Relaxed point defects in Ca10V6O25 (P1)

Each is one defect in a periodic cell, named by the atoms that it adds and removes. Nearby atoms may have rearranged, and its site needn't be the most stable one. Unless it was free, the lattice is the bulk crystal's, which may come from another functional.

V in place of one O atom (Ca20O49V13, charge +1, atomic moments summing to 1.8 μB), loosely relaxed in r2SCAN:
82
Lattice="0.2257 -4.8425 -8.4691 -6.9048 -9.5376 0.0224 -6.8677 4.819 -8.3718" pbc="T T T"
Ca -8.573 -3.347 -16.262
V -11.807 -8.352 -14.49
V -8.534 -1.103 -13.932
O -9.552 -2.427 -13.477
O -6.971 -1.558 -13.467
O -11.426 -8.295 -12.777
O -9.287 -5.847 -12.385
Ca -11.907 -5.936 -12.208
O -6.924 -7.113 -11.995
O -6.201 -3.888 -11.85
Ca -8.501 -3.476 -11.689
Ca -6.71 0.1 -11.669
O -4.976 -1.468 -11.497
Ca -10.145 -9.541 -11.307
V -8.294 -6.521 -11.153
O -3.61 -3.852 -10.982
V -5.112 -3.036 -10.836
O -8.039 -10.742 -10.652
O -8.176 -1.498 -10.531
O -9.116 -7.702 -10.194
O -10.511 -3.605 -10.18
O -8.019 -5.208 -10.085
O -5.237 -8.897 -9.993
O -12 -6.21 -9.838
O -4.881 -6.023 -9.757
O -5.62 0.522 -9.625
O -5.535 -3.079 -9.158
V -8.516 -11.066 -9.011
V -5.154 -7.522 -8.97
O -3.147 -0.806 -8.978
O -1.576 -3.208 -8.869
Ca -10.045 -5.498 -8.809
V -8.532 -1.574 -8.805
V -5.37 2.001 -8.817
Ca -3.336 -4.645 -8.672
O -10.26 -0.909 -8.735
Ca -6.691 -14.344 -8.444
V -10.683 -2.745 -8.283
Ca -6.804 -4.781 -8.151
O -6.592 -7.425 -8.049
O -8.763 -3.222 -7.953
Ca -8.733 -8.265 -7.883
O -3.97 -7.896 -7.787
O -10.897 -7.58 -7.76
O -6.655 2.411 -7.755
O -7.703 -10.309 -7.673
Ca -5.222 -1.1 -7.713
Ca -5.356 -10.135 -7.601
O -7.796 -0.632 -7.519
O -11.458 -4.486 -7.431
O -1.766 -5.714 -7.269
O -8.606 -5.997 -7.125
O -4.863 -5.252 -6.756
O -3.565 -2.834 -6.794
O -6.592 -12.954 -6.473
O -6.304 -3.024 -6.467
V -4.806 -3.704 -5.996
O -5.085 -0.135 -5.777
Ca -1.533 -2.377 -5.749
Ca -8.303 -2.221 -5.747
O -5.381 -9.517 -5.552
Ca -5.064 -7.373 -5.631
Ca -5.258 2.007 -5.617
V -8.691 -5.946 -5.408
O -9.945 -6.908 -4.779
O -7.269 -6.664 -4.803
O -8.74 -4.35 -4.718
O -1.975 -4.5 -4.619
O -4.758 -3.701 -4.286
O -2.745 -1.538 -3.913
Ca -5.039 -1.03 -3.787
O -0.22 -2.313 -3.622
Ca -6.706 -4.652 -3.365
O -5.013 -6.422 -3.299
Ca -8.555 -8.151 -3.108
O -6.337 -8.829 -2.717
Ca -3.425 -4.847 -2.683
V -1.627 -1.955 -2.692
V -5.223 -7.694 -2.167
O -2.009 -3.347 -1.735
O -1.548 -0.616 -1.651
O -5.76 -7.189 -0.588

V in place of one O atom (Ca20O49V13, charge +3, atomic moments summing to 3.4 μB), loosely relaxed in r2SCAN:
82
Lattice="0.2257 -4.8425 -8.4691 -6.9048 -9.5376 0.0224 -6.8677 4.819 -8.3718" pbc="T T T"
Ca -8.604 -3.25 -16.423
O -13.413 -8.45 -14.668
V -11.763 -8.328 -14.295
V -8.643 -1.148 -13.899
O -7.143 -1.76 -13.372
O -9.754 -2.318 -13.315
O -11.455 -8.244 -12.601
O -9.138 -5.726 -12.439
Ca -11.881 -5.898 -12.117
O -6.877 -7.107 -11.884
O -6.122 -3.922 -11.81
Ca -8.431 -3.432 -11.723
Ca -6.684 0.126 -11.742
O -4.952 -1.473 -11.559
Ca -10.166 -9.521 -11.155
V -8.289 -6.486 -11.15
O -3.546 -3.813 -10.89
V -5.061 -3.014 -10.82
O -7.974 -10.963 -10.591
O -8.164 -1.39 -10.557
O -10.55 -3.566 -10.315
O -9.207 -7.597 -10.169
O -8.007 -5.181 -10.085
O -5.273 -8.922 -9.985
O -12.069 -6.069 -9.677
O -4.842 -6.028 -9.725
O -5.578 0.592 -9.696
O -5.534 -3.021 -9.157
V -5.155 -7.538 -8.972
V -8.462 -11.129 -8.941
V -8.542 -1.533 -8.889
O -3.068 -0.781 -8.919
Ca -9.995 -5.575 -8.829
V -5.397 2.023 -8.789
O -10.233 -0.999 -8.746
Ca -3.348 -4.614 -8.61
O -1.561 -3.21 -8.465
V -10.719 -2.876 -8.458
Ca 0.145 -4.877 -8.383
O -8.705 -3.164 -8.284
Ca -6.775 -4.805 -8.145
O -6.568 -7.422 -8.012
Ca -8.717 -8.27 -7.833
O -3.985 -7.969 -7.789
Ca -5.14 -1.099 -7.793
O -7.696 -0.528 -7.795
O -7.612 -10.285 -7.685
Ca -5.311 -10.132 -7.731
O -10.943 -7.646 -7.723
O -6.674 2.372 -7.697
O -1.825 -5.823 -7.253
O -8.602 -5.945 -7.153
O -11.094 -4.233 -7.229
O -4.813 -5.249 -6.697
O -3.662 -2.736 -6.734
O -6.394 -3.128 -6.488
V -4.861 -3.688 -5.966
Ca -1.498 -2.436 -5.839
Ca -5.153 -7.482 -5.684
O -5.656 -0.35 -5.717
O -5.231 -9.733 -5.641
Ca -7.623 -1.464 -5.63
Ca -5.4 1.865 -5.56
V -8.769 -6.022 -5.429
O -9.955 -7.183 -4.997
O -7.317 -6.713 -4.856
O -1.976 -4.475 -4.664
O -8.916 -4.539 -4.566
O -4.813 -3.615 -4.251
O -2.625 -1.281 -4.042
Ca -4.952 -1.079 -3.667
O -0.201 -2.312 -3.607
Ca -6.811 -4.66 -3.386
Ca -8.599 -8.258 -3.322
O -5.13 -6.366 -3.293
O -6.318 -8.815 -2.995
Ca -3.467 -4.831 -2.813
V -1.625 -1.86 -2.762
V -5.304 -7.702 -2.277
O -2.191 -3.222 -1.853
O -1.474 -0.558 -1.673
O -5.76 -7.365 -0.591

V in place of one O atom (Ca20O49V13, charge +5), loosely relaxed in r2SCAN:
82
Lattice="0.2257 -4.8425 -8.4691 -6.9048 -9.5376 0.0224 -6.8677 4.819 -8.3718" pbc="T T T"
Ca -6.735 -0.133 -16.65
Ca -8.696 -3.28 -16.362
O -11.388 -6.627 -14.877
O -6.552 0.97 -14.525
V -11.824 -8.278 -14.253
V -8.657 -1.163 -13.916
O -9.758 -2.384 -13.425
O -7.173 -1.79 -13.364
O -8.759 -9.385 -12.952
O -11.495 -8.293 -12.574
O -9.184 -5.734 -12.462
Ca -11.715 -6.037 -11.907
O -6.923 -7.088 -11.831
O -6.021 -3.936 -11.81
Ca -8.349 -3.427 -11.821
Ca -6.729 0.12 -11.726
O -4.982 -1.445 -11.57
Ca -10.217 -9.497 -11.092
V -8.341 -6.44 -11.13
O -3.438 -3.658 -10.814
V -5.014 -2.979 -10.809
O -10.493 -3.819 -10.722
O -8.312 -1.428 -10.534
O -7.734 -10.978 -10.39
O -9.333 -7.491 -10.158
O -8.041 -5.101 -10.106
O -5.234 -8.796 -10.029
O -4.733 -5.968 -9.697
O -5.551 0.631 -9.726
O -12.117 -6.008 -9.621
O -5.548 -2.992 -9.164
V -5.162 -7.439 -8.962
V -8.729 -1.56 -8.885
O -3.039 -0.765 -8.908
V -8.43 -11.093 -8.82
Ca -10.047 -5.386 -8.802
V -5.424 2.036 -8.771
O -10.342 -0.93 -8.689
Ca -3.326 -4.482 -8.584
O -1.487 -3.156 -8.277
Ca -6.794 -4.781 -8.194
O -9.096 -3.167 -8.177
Ca -5.433 -10.057 -8.083
O -6.65 -7.306 -8.144
V -10.942 -2.737 -7.908
Ca -8.807 -8.183 -7.809
Ca -5.189 -1.046 -7.827
O -7.784 -0.612 -7.849
O -4.151 -8.03 -7.665
O -11.015 -7.659 -7.669
O -6.735 2.306 -7.704
O -7.615 -10.206 -7.541
O -1.851 -5.826 -7.27
O -8.628 -5.857 -7.146
O -11.215 -4.431 -7.028
O -4.823 -5.183 -6.76
O -3.732 -2.666 -6.738
O -6.486 -3.129 -6.53
V -4.937 -3.626 -6.004
Ca -1.581 -2.474 -5.793
O -5.716 -0.371 -5.728
Ca -5.138 -7.135 -5.649
Ca -7.662 -1.469 -5.61
Ca -5.388 1.845 -5.549
V -8.767 -5.966 -5.424
O -9.85 -7.232 -5.031
O -7.249 -6.548 -4.849
O -2.022 -4.507 -4.655
O -4.87 -3.599 -4.291
O -2.603 -1.271 -3.984
O -0.141 -2.256 -3.654
Ca -4.959 -1.086 -3.685
O -6.069 -8.796 -3.47
Ca -6.828 -4.623 -3.373
Ca -8.503 -8.186 -3.311
O -4.966 -6.366 -3.215
Ca -3.45 -4.673 -2.803
V -1.527 -1.772 -2.744
V -5.107 -7.851 -2.438
O -2.101 -3.117 -1.801
O -1.281 -0.405 -1.749
O -5.507 -7.628 -0.614

V in place of one O atom (Ca20O49V13, charge +2, atomic moments summing to 2.6 μB), relaxed in r2SCAN:
82
Lattice="0.2257 -4.8425 -8.4691 -6.9048 -9.5376 0.0224 -6.8677 4.819 -8.3718" pbc="T T T"
Ca -6.647 -0.017 -16.803
Ca -8.612 -3.271 -16.382
O -13.441 -8.295 -14.722
V -11.8 -8.443 -14.318
V -8.575 -1.094 -13.93
O -9.657 -2.328 -13.426
O -7.052 -1.645 -13.409
O -11.485 -8.194 -12.63
O -9.054 -5.743 -12.492
Ca -11.887 -5.825 -12.109
O -6.838 -7.13 -11.857
O -6.132 -3.886 -11.848
Ca -8.464 -3.45 -11.77
Ca -6.708 0.147 -11.705
O -4.947 -1.441 -11.551
Ca -10.165 -9.466 -11.211
V -8.259 -6.476 -11.158
O -3.569 -3.811 -10.93
V -5.074 -2.992 -10.841
O -10.58 -3.881 -10.678
O -8.013 -10.833 -10.619
O -8.239 -1.446 -10.576
O -9.228 -7.555 -10.193
O -7.98 -5.157 -10.11
O -5.25 -8.942 -9.987
O -4.76 -6.069 -9.754
O -12.093 -6.117 -9.674
O -5.619 0.566 -9.678
O -5.562 -3.023 -9.183
V -8.505 -11.081 -8.981
V -5.137 -7.557 -8.984
O -3.126 -0.778 -8.964
Ca -10.047 -5.429 -8.883
V -8.578 -1.57 -8.88
V -5.403 1.992 -8.768
Ca -3.303 -4.627 -8.66
O -1.54 -3.193 -8.655
O -10.259 -1.013 -8.72
Ca -6.781 -4.825 -8.158
O -8.817 -3.224 -8.203
O -6.591 -7.375 -8.103
Ca -8.729 -8.214 -7.888
V -10.679 -2.765 -7.88
O -4.008 -7.994 -7.761
Ca -5.165 -1.096 -7.809
O -7.708 -0.567 -7.788
O -7.666 -10.268 -7.695
O -10.959 -7.729 -7.699
O -6.679 2.334 -7.674
Ca -5.36 -10.14 -7.616
O -1.769 -5.764 -7.279
O -8.633 -5.937 -7.184
O -11.29 -4.584 -7.111
O -4.786 -5.25 -6.764
O -3.624 -2.742 -6.769
O -6.365 -3.141 -6.523
V -4.828 -3.701 -6.01
Ca -1.5 -2.365 -5.8
O -5.651 -0.359 -5.718
O -5.413 -9.574 -5.564
Ca -5.113 -7.401 -5.626
Ca -7.605 -1.503 -5.638
Ca -5.368 1.881 -5.588
V -8.762 -5.981 -5.453
O -9.926 -7.14 -4.961
O -7.287 -6.63 -4.87
O -1.968 -4.45 -4.662
O -8.902 -4.484 -4.617
O -4.79 -3.681 -4.297
O -2.673 -1.348 -4.01
Ca -4.958 -1.054 -3.666
O -0.214 -2.277 -3.588
Ca -6.761 -4.692 -3.399
Ca -8.572 -8.179 -3.247
O -5.068 -6.43 -3.224
O -6.398 -8.784 -2.785
Ca -3.455 -4.863 -2.774
V -1.646 -1.882 -2.733
V -5.175 -7.797 -2.199
O -2.144 -3.274 -1.823
O -1.54 -0.591 -1.635
O -5.548 -7.49 -0.489

V in place of one O atom (Ca20O49V13, charge +4, atomic moments summing to 2.7 μB), relaxed in r2SCAN:
82
Lattice="0.2257 -4.8425 -8.4691 -6.9048 -9.5376 0.0224 -6.8677 4.819 -8.3718" pbc="T T T"
Ca -6.675 -0.07 -16.659
Ca -8.743 -3.275 -16.349
O -11.462 -6.645 -14.813
O -6.603 0.959 -14.481
V -11.861 -8.267 -14.245
V -8.639 -1.168 -13.924
O -9.714 -2.435 -13.476
O -7.145 -1.769 -13.374
O -8.735 -9.349 -12.972
O -11.524 -8.315 -12.566
O -9.158 -5.744 -12.48
Ca -11.734 -6.006 -11.911
O -6.91 -7.101 -11.833
O -6.021 -3.939 -11.792
Ca -8.366 -3.435 -11.797
Ca -6.719 0.13 -11.745
O -4.987 -1.442 -11.543
Ca -10.194 -9.522 -11.113
V -8.336 -6.457 -11.14
O -3.443 -3.641 -10.786
V -5.023 -2.974 -10.787
O -10.507 -3.86 -10.724
O -8.197 -1.412 -10.588
O -7.844 -10.932 -10.444
O -9.354 -7.501 -10.183
O -8.038 -5.124 -10.117
O -5.268 -8.817 -10.035
O -4.607 -6.047 -9.707
O -5.594 0.613 -9.708
O -12.126 -6.04 -9.624
O -5.558 -2.994 -9.14
V -5.188 -7.463 -8.965
V -8.591 -1.529 -8.924
O -3.062 -0.747 -8.888
V -8.449 -11.069 -8.835
Ca -10.085 -5.356 -8.828
O -10.26 -0.942 -8.832
V -5.452 2.018 -8.758
Ca -3.314 -4.493 -8.577
O -6.715 -7.2 -8.275
O -1.493 -3.127 -8.282
Ca -5.411 -10.197 -8.186
Ca -6.856 -4.74 -8.163
O -8.857 -3.163 -8.245
Ca -8.811 -8.157 -7.875
V -10.712 -2.682 -7.899
Ca -5.176 -1.039 -7.8
O -7.746 -0.545 -7.817
O -11.038 -7.7 -7.656
O -6.758 2.31 -7.697
O -7.601 -10.155 -7.604
O -4.248 -8.102 -7.632
O -1.84 -5.811 -7.272
O -8.696 -5.863 -7.143
O -11.295 -4.426 -6.996
O -4.832 -5.21 -6.734
O -3.723 -2.688 -6.736
O -6.468 -3.135 -6.477
V -4.917 -3.65 -5.982
Ca -1.593 -2.484 -5.778
O -5.687 -0.371 -5.703
Ca -5.125 -7.169 -5.581
Ca -7.649 -1.454 -5.616
Ca -5.39 1.851 -5.542
V -8.797 -5.954 -5.417
O -9.905 -7.172 -4.958
O -7.278 -6.567 -4.877
O -2.05 -4.528 -4.652
O -4.836 -3.6 -4.273
O -2.601 -1.244 -3.985
Ca -4.951 -1.098 -3.668
O -0.154 -2.25 -3.631
O -6.111 -8.786 -3.415
Ca -6.807 -4.642 -3.392
Ca -8.498 -8.178 -3.292
O -4.971 -6.364 -3.23
Ca -3.445 -4.715 -2.761
V -1.545 -1.763 -2.727
V -5.118 -7.839 -2.38
O -2.128 -3.106 -1.794
O -1.309 -0.408 -1.718
O -5.576 -7.612 -0.664
